Relaxed structures from a DFT study of these cases:
- an O vacancy with added N near the interface of amorphous HfO2 on amorphous InGa3Zn2O8
- an O vacancy near the interface of amorphous HfO2 on amorphous InGa3Zn2O8

They can include metastable forms and reference structures, such as a clean host or a free molecule. Learned potentials proposed many of the starting structures, and made any amorphous part.

A periodic cell (Ga30Hf40In10NO159Zn20, charge +4, net moment 1 μB), relaxed in r2SCAN:
260
Lattice="11 0 0 0 11 0 0 0 25.96" pbc="T T T"
O 6.367 8.252 0.024
Ga 0.884 4.804 0.225
O 0.598 1.235 0.354
Ga 1.853 9.245 0.578
O 4.543 5.657 0.689
O 0.682 7.844 0.748
O 4.347 10.917 0.669
O 10.265 5.746 0.948
O 3.512 8.388 0.936
Zn 4.793 1.842 0.978
In 9.741 2.367 1.107
O 7.657 9.899 1.379
O 1.853 5.427 1.723
O 7.225 5.799 1.664
Zn 7.274 0.806 1.754
Zn 7.11 7.887 1.843
In 9.765 9.776 1.89
O 1.018 10.258 1.918
Ga 1.405 1.209 2.108
O 3.161 1.948 2.14
O 6.223 2.557 2.142
Zn 5.763 4.514 2.092
Ga 4.544 9.704 2.122
Ga 0.526 6.706 2.296
O 9.104 7.728 2.315
O 0.603 2.953 2.371
O 9.334 0.8 2.496
Ga 8.914 5.507 2.528
In 3.481 6.698 2.498
O 8.893 3.636 2.56
Zn 2.672 3.756 2.706
O 5.262 7.994 2.882
O 5.782 10.993 3.019
O 1.712 7.796 3.185
O 4.284 4.83 3.368
O 3.348 10.104 3.462
Zn 7.57 2.771 3.641
O 10.596 5.713 3.566
Zn 4.074 0.952 3.673
Ga 1.512 9.607 3.728
Ga 0.215 3.993 3.884
O 1.189 0.674 4.032
O 10.331 9.574 4.028
O 8.148 6.001 4.248
In 10.108 0.745 4.511
In 9.104 7.861 4.487
Ga 6.774 10.565 4.485
O 1.944 4.201 4.572
Ga 5.509 7.789 4.731
O 7.147 8.801 4.694
O 8.043 0.898 4.946
O 3.504 6.81 4.868
O 10.284 2.892 5.027
O 6.63 3.481 5.106
O 3.717 1.894 5.247
Ga 3.524 4.958 5.173
Ga 7.234 5.117 5.532
O 1.683 9.305 5.607
O 5.908 6.347 5.758
O 5.916 0.139 6.012
In 1.957 1.106 5.979
Ga 2.804 7.975 6.08
Zn 5.109 2.781 6.155
O 4.619 8.589 6.369
O 10.856 0.244 6.538
O 9.771 7.815 6.461
Zn 0.039 9.247 6.642
Ga 7.503 1.008 6.772
Ga 10.53 3.29 6.794
O 4.133 4.421 6.868
Ga 4.789 10.271 7.133
O 1.147 2.546 7.283
O 10.519 5.037 7.306
O 7.934 5.145 7.267
O 3.106 10.971 7.43
Zn 5.69 7.129 7.464
O 6.357 2.234 7.573
O 9.156 2.219 7.553
Ga 9.131 6.549 7.626
O 2.094 7.366 7.673
O 8.36 10.67 7.823
Zn 0.985 5.827 8.069
Ga 9.996 0.538 8.188
O 7.424 7.544 8.319
In 7.78 3.524 8.592
O 0.453 9.783 8.662
O 5.825 10.277 8.653
Ga 4.29 4.559 8.774
Ga 7.492 9.325 8.886
Ga 2.26 10.253 8.905
Zn 1.931 2.41 8.95
O 4.608 6.516 8.981
Zn 5.585 1.339 9.159
O 3.875 2.778 9.239
O 10.227 6.88 9.195
Ga 2.868 7.302 9.408
O 2.37 5.36 9.453
O 3.524 9.066 9.54
O 6.129 4.481 9.701
O 2.162 0.68 10.038
O 10.019 0.936 10.018
O 7.284 1.93 10.007
Ga 10.776 8.653 10.001
O 8.991 9.264 10.171
In 6.375 6.524 10.294
O 8.88 4.165 10.425
O 0.98 2.971 10.583
Ga 9.6 5.872 10.648
O 1.388 7.787 10.608
O 6.437 8.723 10.596
Ga 4.863 9.765 10.712
O 5.03 0.582 10.857
Ga 8.409 0.826 10.927
Ga 1.741 4.562 11.04
Zn 0.614 0.529 11.13
In 3.551 1.922 11.247
Zn 7.115 3.439 11.315
O 8.212 6.809 11.327
O 0.105 5.316 11.588
O 3.441 4.032 11.667
Ga 7.996 8.736 11.731
In 10.241 3.105 11.898
O 0.255 9.698 11.871
O 5.28 6.403 12.071
O 7.894 10.622 12.219
O 8.434 2.062 12.389
O 4.317 9.195 12.387
Ga 1.231 8.133 12.486
Ga 3.932 5.417 12.706
O 0.118 1.401 12.85
O 2.948 1.016 12.996
O 2.303 6.467 12.951
N 6.319 3.467 13.148
O 10.632 7.429 13.233
Zn 5.623 7.965 13.173
O 1.32 3.796 13.354
O 7.502 8.354 13.481
Zn 10.607 10.521 13.488
O 9.626 4.262 13.623
O 5.962 2.315 13.745
Hf 0.214 5.536 13.724
Zn 3.421 10.226 13.664
Hf 7.681 0.809 13.946
Hf 1.668 2.025 14.125
O 6.735 4.325 14.096
O 1.958 8.711 14.216
Zn 8.932 7.657 14.451
O 4.107 5.328 14.554
O 9.178 10.778 14.781
Hf 3.01 7.082 14.951
O 4.873 8.018 15.01
O 0.784 0.151 15.056
O 6.187 10.891 15.104
O 8.612 2.228 15.256
O 9.67 6.079 15.297
O 3.467 2.514 15.405
Hf 8.579 4.271 15.369
O 1.376 5.827 15.419
O 3.346 10.538 15.584
Hf 5.128 3.926 15.654
O 0.743 2.526 15.95
Hf 10.178 1.131 16.128
Hf 6.055 9.087 16.21
Hf 4.683 0.824 16.291
O 7.796 8.201 16.319
Hf 1.414 9.629 16.322
O 6.869 5.082 16.403
O 2.629 7.891 16.732
O 10.852 8.061 16.7
O 5.931 2.413 16.773
Hf 0.031 6.022 16.913
O 9.815 4.314 17.001
Hf 2.292 3.096 17.203
O 4.129 4.259 17.329
O 10.61 10.492 17.331
O 5.457 10.513 17.684
O 5.369 7.795 17.765
Hf 9.219 8.775 17.762
O 3.682 1.705 17.92
O 9.665 1.811 17.952
O 1.45 4.747 17.961
Hf 6.665 6.272 17.987
O 2.345 10.147 17.987
O 8.112 10.404 18.233
O 1.32 2.087 18.648
Hf 3.413 8.236 18.607
O 8.337 7.057 18.689
Hf 5.271 3.025 18.811
Hf 10.416 3.537 18.888
O 10.687 5.961 18.934
O 5.963 4.971 19.237
Hf 9.88 0.287 19.33
O 1.542 7.791 19.264
Hf 2.722 0.595 19.438
O 3.628 6.41 19.541
Hf 6.551 0.092 19.557
O 6.964 2.225 19.64
O 10.029 9.031 19.586
O 8.8 4.392 19.793
Hf 1.615 5.797 19.929
O 4.752 1.059 20.038
O 3.505 9.597 20.13
O 0.771 10.943 20.217
O 9.95 2.082 20.435
O 4.16 3.5 20.397
O 0.668 4.017 20.477
Hf 9.397 6.276 20.475
O 8.323 0.116 20.653
Hf 0.784 8.949 20.761
O 6.235 9.707 20.986
O 2.441 1.656 21.218
Hf 4.599 5.35 21.182
Hf 7.786 3.286 21.311
O 0.24 6.848 21.333
O 8.194 7.598 21.399
Hf 0.588 2.237 21.594
O 2.571 5.665 21.725
O 6.564 4.866 21.794
O 5.292 7.17 21.948
Hf 4.415 9.074 21.945
Hf 8.19 9.57 21.988
Hf 4.277 2.058 22.076
O 2.297 8.486 22.149
O 10.309 9.498 22.117
O 8.984 5.219 22.213
O 6.31 2.167 22.42
O 4.301 10.992 22.555
O 4.222 4.016 22.883
Hf 7.188 6.561 22.897
O 8.757 2.688 22.991
Hf 1.642 6.783 23.149
O 0.498 3.423 23.175
O 0.481 0.886 23.256
O 7.219 8.601 23.541
O 8.713 10.687 23.662
Hf 9.66 4.321 23.939
O 0.332 8.185 24.035
Hf 10.738 10.153 23.968
O 3.21 1.708 24.061
O 4.312 8.902 24.052
Hf 7.162 2.095 24.399
O 5.837 5.908 24.422
O 3.139 6.346 24.392
O 0.326 5.741 24.5
O 8.617 6.329 24.511
Hf 3.944 10.844 24.601
O 6.094 0.241 24.666
Hf 1.292 2.164 24.696
Hf 4.165 4.427 24.834
O 1.929 10.227 24.984
O 8.043 3.819 25.099
Hf 7.492 9.897 25.24
O 5.445 2.929 25.353
Hf 10.191 7.282 25.446
Hf 4.673 7.406 25.389
O 2.349 3.799 25.5
O 10.695 3.441 25.555
O 9.622 9.314 25.639
Zn 7.242 5.426 25.77
O 8.206 1.189 25.923

A periodic cell (Ga30Hf40In10NO159Zn20, charge +3, net moment 2 μB), relaxed in r2SCAN:
260
Lattice="11 0 0 0 11 0 0 0 25.96" pbc="T T T"
O 6.322 8.372 0.015
Ga 0.871 4.835 0.229
O 0.628 1.32 0.344
Ga 1.84 9.339 0.541
O 4.525 5.734 0.738
O 4.288 10.981 0.672
O 0.602 8.003 0.795
O 3.479 8.451 0.925
Zn 4.781 1.884 0.989
O 10.284 5.82 0.959
In 9.725 2.437 1.068
O 7.702 9.949 1.35
Zn 7.286 0.846 1.726
O 1.851 5.509 1.709
O 7.211 5.87 1.71
Zn 7.117 7.967 1.792
In 9.802 9.828 1.823
O 1.052 10.36 1.908
Ga 1.417 1.301 2.083
O 6.237 2.616 2.146
Zn 5.742 4.571 2.068
Ga 4.527 9.763 2.099
O 3.174 2.023 2.172
O 0.618 3.049 2.344
Ga 0.526 6.783 2.281
O 9.093 7.785 2.321
O 9.36 0.864 2.454
Ga 8.922 5.597 2.528
In 3.484 6.769 2.469
O 8.93 3.716 2.56
Zn 2.658 3.839 2.684
O 5.271 8.066 2.857
O 5.789 0.05 2.992
O 1.716 7.862 3.19
O 4.277 4.881 3.37
O 3.366 10.15 3.481
Zn 7.577 2.862 3.608
O 10.609 5.802 3.575
Zn 4.063 1.002 3.681
Ga 1.513 9.685 3.7
Ga 0.201 4.071 3.856
O 1.203 0.771 4.027
O 10.352 9.652 3.987
O 8.187 6.058 4.293
In 10.124 0.817 4.463
In 9.128 7.939 4.467
Ga 6.799 10.646 4.452
O 1.928 4.255 4.58
Ga 5.552 7.851 4.684
O 7.169 8.884 4.696
O 8.07 0.976 4.912
O 3.512 6.884 4.851
O 10.297 2.962 5.015
O 6.683 3.531 5.127
Ga 3.507 5.036 5.132
O 3.723 1.917 5.287
Ga 7.26 5.177 5.568
O 1.683 9.411 5.586
O 5.919 6.412 5.733
O 5.938 0.266 5.967
In 1.928 1.198 5.991
Ga 2.833 8.099 6.01
Zn 5.129 2.855 6.117
O 4.644 8.695 6.303
O 9.798 7.903 6.442
O 10.869 0.326 6.533
Zn 0.056 9.335 6.643
Ga 7.525 1.156 6.728
Ga 10.514 3.414 6.769
O 4.131 4.491 6.811
Ga 4.783 10.389 7.041
O 10.55 5.175 7.23
O 1.096 2.628 7.321
O 7.938 5.201 7.323
O 3.101 0.03 7.44
Zn 5.71 7.259 7.405
O 9.145 2.321 7.512
O 6.356 2.333 7.588
Ga 9.111 6.644 7.592
O 2.159 7.538 7.652
O 8.353 10.816 7.807
Zn 1.017 6.026 7.898
Ga 10.012 0.68 8.16
O 7.437 7.676 8.229
O 5.772 10.356 8.589
In 7.809 3.55 8.702
Ga 4.293 4.658 8.671
O 0.466 9.801 8.657
Ga 7.44 9.443 8.802
O 4.642 6.632 8.922
Ga 2.263 10.342 8.928
Zn 1.942 2.61 8.954
Zn 5.481 1.378 9.064
O 10.199 6.982 9.166
O 3.877 2.93 9.267
O 2.424 5.484 9.325
Ga 2.917 7.427 9.392
O 6.087 4.533 9.674
O 3.47 9.188 9.763
O 1.971 0.803 9.966
O 10.067 1.078 10.01
O 7.242 1.857 10.034
Ga 10.711 8.695 9.954
O 8.9 9.517 10.119
O 9.192 4.078 10.201
In 6.353 6.606 10.256
Ga 9.566 5.829 10.549
O 6.452 8.826 10.528
O 1.354 7.705 10.584
O 4.846 0.741 10.765
Ga 8.432 0.654 10.77
O 1.458 3.231 10.776
Ga 4.925 9.907 10.81
Ga 1.686 5.064 10.961
Zn 6.088 3.116 11.133
O 8.222 6.869 11.126
Zn 0.617 0.363 11.232
In 3.283 1.998 11.307
O 10.982 5.326 11.611
Ga 7.999 8.773 11.684
In 10.459 3.112 11.818
O 10.991 9.549 11.774
O 5.263 6.538 12.022
O 4.517 3.495 12.191
O 8.398 2.217 12.334
O 7.999 10.722 12.311
O 2.415 5.848 12.446
Ga 1.077 8.102 12.41
Ga 4.166 5.235 12.616
O 4.924 9.591 12.616
N 7.237 2.443 12.716
O 2.619 0.733 12.81
O 10.867 1.264 12.792
Zn 5.818 7.969 13.287
O 10.758 7.283 13.389
O 7.747 8.225 13.398
Zn 10.036 10.45 13.378
O 1.207 3.467 13.496
O 9.633 4.113 13.576
O 2.352 8.44 13.692
Zn 3.469 10.155 13.65
Hf 0.254 5.311 13.786
Hf 7.178 0.595 14.246
Hf 1.563 1.671 14.239
O 4.162 5.303 14.464
Zn 9.049 7.449 14.598
O 5.528 1.765 14.924
O 6.829 4.485 14.877
Hf 3.186 7.068 14.893
O 8.722 10.523 14.925
O 0.32 10.633 14.901
O 5.006 7.88 15.037
O 8.4 2.007 15.238
Hf 5.029 3.691 15.294
O 1.592 5.803 15.255
O 5.997 10.409 15.347
Hf 8.626 4.056 15.395
O 9.929 5.771 15.428
O 2.914 10.723 15.447
O 3.048 2.639 15.527
O 0.557 1.832 15.987
Hf 9.839 0.792 16.116
O 7.944 7.7 16.249
Hf 4.54 0.573 16.399
Hf 1.252 9.555 16.391
Hf 6.199 8.723 16.525
O 2.623 7.919 16.61
O 10.836 7.978 16.674
Hf 0.441 5.993 16.94
O 10.9 3.975 16.969
Hf 1.787 2.947 17.242
O 5.289 4.043 17.183
O 8.263 4.397 17.382
O 10.317 10.337 17.498
O 5.972 1.212 17.712
O 5.404 7.221 17.687
O 4.772 9.815 17.652
Hf 9.109 8.468 17.828
O 3.456 1.803 17.95
O 9.398 1.762 17.878
O 2.059 4.885 17.928
O 7.481 9.714 17.946
Hf 6.762 5.666 18.023
O 2.103 10.193 17.992
Hf 3.57 8.17 18.506
O 0.973 1.796 18.715
Hf 9.921 3.643 18.775
O 10.627 5.813 18.806
O 8.126 6.913 18.801
Hf 5.244 2.818 18.903
O 1.615 7.643 19.079
Hf 10.14 0.466 19.288
Hf 6.532 0.055 19.359
Hf 2.674 0.523 19.474
O 5.996 4.776 19.546
O 10.075 8.454 19.599
O 3.745 6.458 19.668
O 6.942 2.138 19.866
Hf 1.712 5.702 19.876
O 8.664 4.543 20.031
O 4.667 0.966 20.058
O 3.385 9.498 20.101
O 0.587 3.989 20.227
O 8.437 10.839 20.183
O 0.782 10.79 20.279
O 9.804 2.144 20.448
O 4.127 3.438 20.473
Hf 9.422 6.446 20.459
Hf 0.862 8.783 20.641
O 6.194 9.78 20.974
O 2.34 1.676 21.196
Hf 4.652 5.329 21.231
O 0.345 6.775 21.284
Hf 7.65 3.312 21.375
O 8.107 7.67 21.393
Hf 0.525 2.407 21.504
O 2.571 5.551 21.717
Hf 4.398 9.061 21.904
Hf 8.143 9.62 21.879
O 6.57 4.893 22.028
O 5.289 7.184 22.014
O 10.285 9.465 21.998
Hf 4.203 2.044 22.083
O 2.307 8.405 22.128
O 9.061 5.507 22.342
O 6.224 2.173 22.526
O 4.214 10.98 22.54
O 4.204 4.006 22.938
Hf 7.217 6.644 22.945
O 8.695 2.798 23.017
O 0.461 3.534 23.115
Hf 1.636 6.733 23.101
O 0.411 0.97 23.214
O 7.22 8.689 23.528
O 8.696 10.755 23.537
Hf 10.704 10.179 23.805
Hf 9.625 4.413 23.941
O 0.34 8.198 23.972
O 4.291 8.93 24.032
O 3.175 1.728 24.05
Hf 7.105 2.184 24.438
O 3.129 6.366 24.394
O 0.323 5.786 24.528
O 5.82 5.967 24.488
Hf 1.256 2.202 24.642
O 8.568 6.44 24.639
Hf 3.92 10.867 24.578
O 6.067 0.3 24.69
Hf 4.139 4.485 24.843
O 1.91 10.277 24.935
O 8.043 3.881 25.163
Hf 7.505 9.967 25.18
O 5.421 2.997 25.416
Hf 10.214 7.356 25.41
Hf 4.66 7.462 25.369
O 10.686 3.49 25.524
O 2.329 3.83 25.498
O 9.626 9.4 25.544
Zn 7.223 5.482 25.815
O 8.206 1.227 25.897

A periodic cell (Ga30Hf40In10NO159Zn20, charge +1), relaxed in r2SCAN:
260
Lattice="11 0 0 0 11 0 0 0 25.96" pbc="T T T"
O 6.329 8.375 0.015
Ga 0.889 4.841 0.209
O 0.644 1.319 0.348
Ga 1.844 9.339 0.541
O 4.539 5.735 0.734
O 4.286 10.972 0.668
O 0.587 8.02 0.809
O 3.477 8.442 0.917
Zn 4.788 1.871 0.992
O 10.298 5.821 0.95
In 9.75 2.429 1.075
O 7.718 9.944 1.345
Zn 7.303 0.838 1.72
O 1.857 5.502 1.696
O 7.208 5.855 1.717
Zn 7.115 7.958 1.795
In 9.812 9.807 1.823
O 1.06 10.355 1.914
Ga 1.419 1.286 2.1
O 6.252 2.594 2.135
Zn 5.752 4.548 2.079
Ga 4.525 9.751 2.091
O 3.177 2.006 2.173
Ga 0.526 6.766 2.277
O 9.079 7.764 2.329
O 0.621 3.031 2.357
O 9.376 0.85 2.455
O 8.925 3.704 2.549
Ga 8.92 5.585 2.533
In 3.488 6.752 2.462
Zn 2.654 3.821 2.686
O 5.266 8.053 2.849
O 5.782 0.034 2.97
O 1.716 7.85 3.176
O 4.275 4.861 3.357
O 3.366 10.13 3.477
Zn 7.596 2.821 3.614
O 10.61 5.78 3.564
Zn 4.052 0.977 3.697
Ga 1.514 9.667 3.71
Ga 0.197 4.051 3.874
O 1.2 0.742 4.045
O 10.342 9.627 3.975
O 8.192 6.028 4.299
Ga 6.777 10.617 4.437
In 10.112 0.774 4.483
In 9.113 7.919 4.479
O 1.927 4.254 4.563
Ga 5.522 7.835 4.686
O 7.15 8.857 4.677
O 3.503 6.866 4.826
O 8.04 0.954 4.89
O 10.28 2.917 4.997
O 6.638 3.512 5.083
Ga 3.511 5.019 5.13
O 3.68 1.931 5.266
Ga 7.239 5.141 5.555
O 1.665 9.363 5.583
O 5.898 6.376 5.701
O 5.885 0.232 5.928
In 1.912 1.19 6.023
Ga 2.806 8.045 6.021
Zn 5.097 2.838 6.114
O 4.618 8.655 6.299
O 9.782 7.88 6.441
O 10.85 0.297 6.549
Ga 7.471 1.107 6.718
Zn 0.059 9.296 6.678
Ga 10.454 3.362 6.764
O 4.125 4.481 6.804
O 10.525 5.143 7.094
Ga 4.778 10.345 7.059
O 1.059 2.626 7.325
O 7.918 5.132 7.298
O 3.093 0.005 7.424
Zn 5.675 7.192 7.395
O 9.083 2.272 7.486
O 6.31 2.293 7.557
Ga 9.093 6.584 7.566
O 2.117 7.432 7.622
O 8.32 10.728 7.71
Zn 0.944 5.933 7.956
Ga 9.914 0.623 8.156
O 7.418 7.602 8.159
O 0.502 9.722 8.636
O 5.799 10.306 8.567
In 7.751 3.515 8.711
Ga 4.263 4.605 8.689
Ga 7.47 9.367 8.777
O 4.59 6.575 8.896
Ga 2.265 10.327 8.929
Zn 1.827 2.605 9.005
Zn 5.437 1.405 9.084
O 10.25 6.824 9.111
O 3.793 2.882 9.202
O 2.361 5.435 9.368
Ga 2.87 7.368 9.367
O 6.042 4.508 9.672
O 3.463 9.119 9.67
Ga 10.73 8.592 9.909
O 1.917 0.773 9.967
O 9.926 0.98 9.977
O 7.146 1.911 10.014
O 8.968 9.227 9.984
O 9.196 3.999 10.167
In 6.318 6.568 10.235
Ga 9.534 5.748 10.522
O 6.461 8.764 10.468
O 1.336 7.675 10.593
O 4.728 0.637 10.663
Ga 4.922 9.833 10.725
O 1.389 3.184 10.838
Ga 8.317 0.908 10.96
Ga 1.616 5.005 11.01
Zn 0.454 0.351 11.1
O 8.185 6.765 11.089
In 3.283 1.983 11.274
Zn 6.215 3.259 11.343
Ga 8.041 8.737 11.603
O 10.917 5.307 11.656
O 10.976 9.54 11.751
In 10.298 3.121 12
O 5.198 6.552 11.98
O 4.396 3.574 12.064
O 8.029 10.582 12.183
Ga 1.057 8.139 12.415
O 8.491 2.038 12.495
O 2.316 5.857 12.49
O 4.803 9.469 12.506
Ga 4.085 5.269 12.572
O 10.973 1.225 12.764
N 7.116 2.535 12.849
O 2.824 0.888 12.956
Zn 5.829 7.984 13.229
O 7.745 8.148 13.313
Zn 9.977 10.482 13.31
O 10.748 7.325 13.422
O 1.032 3.471 13.598
O 9.479 4.316 13.628
O 2.308 8.507 13.714
Zn 3.533 10.2 13.655
Hf 0.218 5.358 13.831
Hf 7.23 0.977 14.195
Hf 1.511 1.633 14.232
O 4.185 5.387 14.416
Zn 9.061 7.503 14.543
O 8.758 10.723 14.824
Hf 3.189 7.136 14.863
O 0.347 10.675 14.884
O 5.558 1.965 15.043
O 4.999 7.978 14.993
O 1.61 5.857 15.264
O 6.007 10.553 15.286
O 8.46 2.178 15.401
Hf 4.921 3.81 15.397
Hf 8.574 4.197 15.472
O 6.747 4.906 15.537
O 9.953 5.82 15.537
O 2.946 10.768 15.469
O 3.041 2.775 15.56
Hf 9.861 0.829 16.118
O 0.636 1.792 16.07
O 7.993 7.85 16.163
Hf 4.592 0.623 16.379
Hf 6.227 8.839 16.427
Hf 1.274 9.6 16.38
O 2.655 7.957 16.603
O 10.889 8.013 16.709
O 10.974 3.991 16.998
Hf 0.5 6.036 16.972
Hf 1.829 2.968 17.271
O 5.049 4.076 17.301
O 8.372 4.36 17.517
O 10.331 10.357 17.49
O 5.448 7.288 17.613
O 4.815 9.867 17.633
O 6.006 1.25 17.734
Hf 6.737 5.64 17.837
Hf 9.111 8.474 17.804
O 9.435 1.763 17.922
O 2.111 4.922 17.949
O 7.502 9.744 17.942
O 3.471 1.789 17.97
O 2.12 10.183 18.013
Hf 3.63 8.196 18.468
O 8.154 6.869 18.697
O 1.003 1.797 18.777
Hf 9.955 3.638 18.772
O 10.683 5.817 18.838
Hf 5.262 2.824 18.929
O 1.664 7.646 19.079
Hf 6.562 0.064 19.348
Hf 10.18 0.465 19.292
Hf 2.704 0.519 19.477
O 6.077 4.783 19.478
O 3.817 6.486 19.647
O 10.087 8.45 19.591
O 6.981 2.13 19.886
Hf 1.758 5.709 19.876
O 4.698 0.983 20.079
O 8.769 4.53 20.122
O 3.456 9.502 20.088
O 8.465 10.837 20.183
O 0.669 3.994 20.253
O 0.818 10.776 20.301
Hf 9.431 6.457 20.431
O 9.838 2.131 20.48
O 4.155 3.462 20.487
Hf 0.877 8.771 20.618
O 6.22 9.793 20.975
O 2.384 1.661 21.217
Hf 4.718 5.355 21.181
O 0.367 6.777 21.287
Hf 7.688 3.3 21.363
O 8.091 7.674 21.354
Hf 0.57 2.413 21.487
O 2.639 5.592 21.711
Hf 4.429 9.067 21.889
Hf 8.162 9.62 21.863
O 6.614 4.902 22.003
O 5.321 7.194 22.018
O 10.293 9.452 21.997
Hf 4.234 2.05 22.087
O 2.327 8.422 22.115
O 9.1 5.582 22.389
O 6.252 2.171 22.544
O 4.248 10.98 22.547
O 4.24 4.013 22.934
Hf 7.249 6.651 22.943
O 8.721 2.808 23.021
O 0.48 3.527 23.119
Hf 1.662 6.748 23.082
O 0.433 0.964 23.22
O 7.249 8.689 23.525
O 8.708 10.761 23.53
Hf 10.715 10.181 23.793
Hf 9.65 4.414 23.931
O 0.369 8.205 23.975
O 4.305 8.927 24.03
O 3.194 1.727 24.056
Hf 7.125 2.192 24.442
O 3.138 6.367 24.398
O 0.344 5.792 24.518
O 5.835 5.967 24.48
Hf 1.272 2.197 24.641
Hf 3.934 10.861 24.575
O 6.084 0.301 24.706
O 8.564 6.47 24.674
Hf 4.158 4.484 24.829
O 1.925 10.277 24.937
O 8.057 3.895 25.153
Hf 7.522 9.964 25.174
O 5.437 2.998 25.422
Hf 10.231 7.356 25.399
Hf 4.671 7.457 25.363
O 10.702 3.492 25.528
O 2.346 3.829 25.488
O 9.638 9.402 25.535
Zn 7.229 5.485 25.819
O 8.232 1.231 25.895
